Relaxed structures from a DFT study of Ni (Fm-3m); in tension along [110]

They can include metastable forms, forms that only their symmetry keeps from distorting, and reference structures, such as a clean host or a free molecule. Many lattices were held, and may come from another functional.

The crystal (Ni, net moment 0.6 μB), relaxed in PBEsol with its tensile strain held at 1% and its other strains free:
{"group": "Immm", "cell": {"a": 2.451, "b": 2.475, "c": 3.445}, "sites": [["Ni", "2a", 0, 0, 0]]}

The crystal (Ni, net moment 0.6 μB), relaxed in PBEsol with its tensile strain held at 2.5% and its other strains free:
{"group": "Immm", "cell": {"a": 2.451, "b": 2.512, "c": 3.413}, "sites": [["Ni", "2a", 0, 0, 0]]}

The crystal (Ni, net moment 0.6 μB), relaxed in PBEsol with its tensile strain held at 5% and its other strains free:
{"group": "Immm", "cell": {"a": 2.451, "b": 2.573, "c": 3.356}, "sites": [["Ni", "2a", 0, 0, 0]]}

The crystal (Ni, net moment 0.6 μB), relaxed in PBEsol with its tensile strain held at 7.5% and its other strains free:
{"group": "Immm", "cell": {"a": 2.452, "b": 2.634, "c": 3.294}, "sites": [["Ni", "2a", 0, 0, 0]]}

The crystal (Ni, net moment 0.6 μB), relaxed in PBEsol with its tensile strain held at 10% and its other strains free:
{"group": "Immm", "cell": {"a": 2.455, "b": 2.695, "c": 3.223}, "sites": [["Ni", "2a", 0, 0, 0]]}

The crystal (Ni, net moment 0.6 μB), relaxed in PBEsol with its tensile strain held at 12.5% and its other strains free:
{"group": "Immm", "cell": {"a": 2.46, "b": 2.757, "c": 3.143}, "sites": [["Ni", "2a", 0, 0, 0]]}

The crystal (Ni, net moment 0.6 μB), relaxed in PBEsol with its tensile strain held at 6.25% and its other strains free:
{"group": "Immm", "cell": {"a": 2.452, "b": 2.603, "c": 3.326}, "sites": [["Ni", "2a", 0, 0, 0]]}

The crystal (Ni, net moment 0.6 μB), relaxed in PBEsol with its tensile strain held at 8.46% and its other strains free:
{"group": "Immm", "cell": {"a": 2.453, "b": 2.658, "c": 3.267}, "sites": [["Ni", "2a", 0, 0, 0]]}

The crystal (Ni, net moment 0.7 μB), relaxed in r2SCAN with its tensile strain held at 1% and its other strains free:
{"group": "Immm", "cell": {"a": 2.457, "b": 2.482, "c": 3.457}, "sites": [["Ni", "2a", 0, 0, 0]]}

The crystal (Ni, net moment 0.7 μB), relaxed in r2SCAN with its tensile strain held at 2.5% and its other strains free:
{"group": "Immm", "cell": {"a": 2.457, "b": 2.519, "c": 3.427}, "sites": [["Ni", "2a", 0, 0, 0]]}

The crystal (Ni, net moment 0.7 μB), relaxed in r2SCAN with its tensile strain held at 5% and its other strains free:
{"group": "Immm", "cell": {"a": 2.456, "b": 2.581, "c": 3.373}, "sites": [["Ni", "2a", 0, 0, 0]]}

The crystal (Ni, net moment 0.7 μB), relaxed in r2SCAN with its tensile strain held at 7.5% and its other strains free:
{"group": "Immm", "cell": {"a": 2.455, "b": 2.642, "c": 3.313}, "sites": [["Ni", "2a", 0, 0, 0]]}

The crystal (Ni, net moment 0.7 μB), relaxed in r2SCAN with its tensile strain held at 10% and its other strains free:
{"group": "Immm", "cell": {"a": 2.456, "b": 2.703, "c": 3.245}, "sites": [["Ni", "2a", 0, 0, 0]]}

The crystal (Ni, net moment 0.7 μB), relaxed in r2SCAN with its tensile strain held at 12.5% and its other strains free:
{"group": "Immm", "cell": {"a": 2.458, "b": 2.765, "c": 3.17}, "sites": [["Ni", "2a", 0, 0, 0]]}

The crystal (Ni, net moment 0.7 μB), relaxed in r2SCAN with its tensile strain held at 6.25% and its other strains free:
{"group": "Immm", "cell": {"a": 2.456, "b": 2.611, "c": 3.343}, "sites": [["Ni", "2a", 0, 0, 0]]}

The crystal (Ni, net moment 0.7 μB), relaxed in r2SCAN with its tensile strain held at 8.54% and its other strains free:
{"group": "Immm", "cell": {"a": 2.455, "b": 2.668, "c": 3.286}, "sites": [["Ni", "2a", 0, 0, 0]]}

The crystal (Ni, net moment 0.7 μB), relaxed in RPBE with its tensile strain held at 1% and its other strains free:
{"group": "Immm", "cell": {"a": 2.513, "b": 2.538, "c": 3.534}, "sites": [["Ni", "2a", 0, 0, 0]]}

The crystal (Ni, net moment 0.7 μB), relaxed in RPBE with its tensile strain held at 2.5% and its other strains free:
{"group": "Immm", "cell": {"a": 2.513, "b": 2.576, "c": 3.503}, "sites": [["Ni", "2a", 0, 0, 0]]}

The crystal (Ni, net moment 0.7 μB), relaxed in RPBE with its tensile strain held at 5% and its other strains free:
{"group": "Immm", "cell": {"a": 2.513, "b": 2.638, "c": 3.446}, "sites": [["Ni", "2a", 0, 0, 0]]}

The crystal (Ni, net moment 0.7 μB), relaxed in RPBE with its tensile strain held at 7.5% and its other strains free:
{"group": "Immm", "cell": {"a": 2.513, "b": 2.701, "c": 3.382}, "sites": [["Ni", "2a", 0, 0, 0]]}

The crystal (Ni, net moment 0.6 μB), relaxed in RPBE with its tensile strain held at 10% and its other strains free:
{"group": "Immm", "cell": {"a": 2.516, "b": 2.764, "c": 3.31}, "sites": [["Ni", "2a", 0, 0, 0]]}

The crystal (Ni, net moment 0.6 μB), relaxed in RPBE with its tensile strain held at 12.5% and its other strains free:
{"group": "Immm", "cell": {"a": 2.521, "b": 2.827, "c": 3.228}, "sites": [["Ni", "2a", 0, 0, 0]]}

The crystal (Ni, net moment 0.7 μB), relaxed in RPBE with its tensile strain held at 6.25% and its other strains free:
{"group": "Immm", "cell": {"a": 2.513, "b": 2.67, "c": 3.415}, "sites": [["Ni", "2a", 0, 0, 0]]}

The crystal (Ni, net moment 0.6 μB), relaxed in RPBE with its tensile strain held at 8.46% and its other strains free:
{"group": "Immm", "cell": {"a": 2.514, "b": 2.725, "c": 3.355}, "sites": [["Ni", "2a", 0, 0, 0]]}
